Relaxed crystal structures

Sr2(NO3)(OH)3 (P-62m), relaxed in HSE06:
{"group": "P-62m", "cell": {"a": 6.637, "c": 3.566}, "sites": [["Sr", "2c", "1/3", "2/3", 0], ["N", "1a", 0, 0, 0], ["H", "3g", 0.3109, 0, 0.5], ["O", "3f", 0.8132, 0, 0], ["O", "3g", 0.4557, 0, 0.5]]}

Si2N3H (Cmc21), relaxed in HSE06:
{"group": "Cmc2_1", "cell": {"a": 9.203, "b": 5.425, "c": 4.821}, "sites": [["Si", "8b", 0.1747, 0.1581, 0.29], ["N", "8b", 0.2116, 0.1248, 0.6392], ["N", "4a", 0, 0.2555, 0.2241], ["H", "4a", 0, 0.3979, 0.0876]]}

SiONH (Cc), relaxed in HSE06:
{"group": "Cc", "cell": {"a": 7.113, "b": 6.911, "c": 5.136, "beta": 134.67}, "sites": [["Si", "4a", 0, 0.8746, 0], ["N", "4a", 0.9558, 0.083, 0.7829], ["O", "4a", 0.7943, 0.7037, 0.716], ["H", "4a", 0.8259, 0.1767, 0.739]]}

LiSiON (Cc), relaxed in HSE06:
{"group": "Cc", "cell": {"a": 6.363, "b": 6.418, "c": 5.115, "beta": 131.03}, "sites": [["Si", "4a", 0, 0.8851, 0], ["N", "4a", 0.9188, 0.093, 0.7512], ["O", "4a", 0.8459, 0.6677, 0.7504], ["Li", "4a", 0.5119, 0.8654, 0.0006]]}

LiSiON (R3m), relaxed in HSE06:
{"group": "R3m", "cell": {"a": 2.915, "c": 15.44}, "sites": [["Si", "3a", 0, 0, 0], ["O", "3a", 0, 0, 0.1028], ["Li", "3a", 0, 0, 0.4882], ["N", "3a", 0, 0, 0.6278]]}

Si2(NH3)O4 (R3), relaxed in HSE06:
{"group": "R3", "cell": {"a": 5.384, "c": 11.955}, "sites": [["Si", "3a", 0, 0, 0], ["Si", "3a", 0, 0, 0.7248], ["O", "3a", 0, 0, 0.8573], ["O", "9b", 0.3491, 0.1272, 0.0076], ["N", "3a", 0, 0, 0.1693], ["H", "9b", 0.135, -0.0616, 0.2021]]}

SiONH (P32), relaxed in HSE06:
{"group": "P3_2", "cell": {"a": 5.117, "c": 5.562}, "sites": [["Si", "3a", 0.4742, -0.007, 0], ["N", "3a", 0.3839, 0.2415, 0.125], ["O", "3a", 0.1635, 0.7351, 0.8758], ["H", "3a", 0.1883, 0.2097, 0.0509]]}

B2O2NH (Cc), relaxed in HSE06:
{"group": "Cc", "cell": {"a": 5.766, "b": 6.809, "c": 6.734, "beta": 86.47}, "sites": [["B", "4a", 0.199, 0.7846, 0.9143], ["B", "4a", 0.3702, 0.0954, 0.0822], ["O", "4a", 0.0446, 0.6317, 0.9395], ["O", "4a", 0.3379, 0.7805, 0.7411], ["N", "4a", 0.2146, 0.9345, 0.0597], ["H", "4a", 0.0964, 0.9146, 0.1752]]}

B2O2NH (Cc), relaxed in HSE06:
{"group": "Cc", "cell": {"a": 4.369, "b": 8.043, "c": 4.423, "beta": 108.38}, "sites": [["B", "4a", 0, 0.0842, 0], ["B", "4a", 0.028, 0.2467, 0.5006], ["N", "4a", 0.1098, 0.0792, 0.3681], ["O", "4a", 0.1632, 0.2277, 0.8709], ["O", "4a", 0.6668, 0.1146, 0.901], ["H", "4a", 0.3561, 0.0716, 0.4557]]}

B2O2NH (Cc), relaxed in HSE06:
{"group": "Cc", "cell": {"a": 7.747, "b": 4.638, "c": 4.25, "beta": 88.9}, "sites": [["B", "4a", 0.16, 0.1602, 0.29], ["B", "4a", 0.8287, 0.1614, 0.2888], ["N", "4a", 0.1846, 0.1492, 0.6539], ["O", "4a", 0.7943, 0.138, 0.644], ["O", "4a", -0.007, 0.2634, 0.2133], ["H", "4a", 0.0756, 0.2522, 0.7351]]}

B2O2NH (P21), relaxed in HSE06:
{"group": "P2_1", "cell": {"a": 4.583, "b": 4.258, "c": 4.432, "beta": 118.36}, "sites": [["B", "2a", 0.3277, 0.2926, 0.9981], ["B", "2a", 0.993, 0.29, 0.3253], ["N", "2a", 0.3379, 0.6557, 0.9578], ["O", "2a", 0.9424, 0.6482, 0.3405], ["O", "2a", 0.2628, 0.2161, 0.2683], ["H", "2a", 0.342, 0.73, 0.1796]]}

B3O4NH2 (C2), relaxed in HSE06:
{"group": "C2", "cell": {"a": 8.734, "b": 3.73, "c": 5.722, "beta": 137.32}, "sites": [["B", "2a", 0, 0, 0], ["B", "4c", 0.8991, 0.4455, 0.6013], ["O", "4c", 0.0644, 0.2225, 0.8802], ["O", "4c", 0.1833, 0.7586, 0.3053], ["N", "2b", 0, 0.6465, 0.5], ["H", "4c", 0.8784, 0.811, 0.2953]]}

B3O4NH2 (P1), relaxed in HSE06:
{"group": "P1", "cell": {"a": 4.562, "b": 3.724, "c": 5.585, "alpha": 88.01, "beta": 129.5, "gamma": 67.66}, "sites": [["B", "1a", 0, 0, 0], ["B", "1a", 0.7962, 0.565, 0.6072], ["B", "1a", 0.2076, 0.3505, 0.3954], ["O", "1a", 0.1253, 0.1649, 0.8675], ["O", "1a", 0.8798, 0.2773, 0.135], ["O", "1a", 0.3694, 0.5704, 0.308], ["N", "1a", 0.6268, 0.936, 0.7049], ["O", "1a", -0.0178, 0.6555, 0.4844], ["H", "1a", 0.8116, 0.9454, 0.3262], ["H", "1a", 0.5153, 0.8319, 0.7863]]}

B2O2NH (C2), relaxed in HSE06:
{"group": "C2", "cell": {"a": 4.371, "b": 7.824, "c": 7.919, "beta": 107.57}, "sites": [["O", "2a", 0, 0, 0], ["O", "2b", 0, 0.7409, 0.5], ["O", "4c", 0.716, 0.5239, 0.3119], ["B", "4c", 0.8793, 0.6768, 0.3344], ["B", "4c", 0.0475, 0.9326, 0.1678], ["N", "4c", 0.9083, 0.7714, 0.1848], ["H", "4c", 0.7908, 0.7147, 0.0689]]}
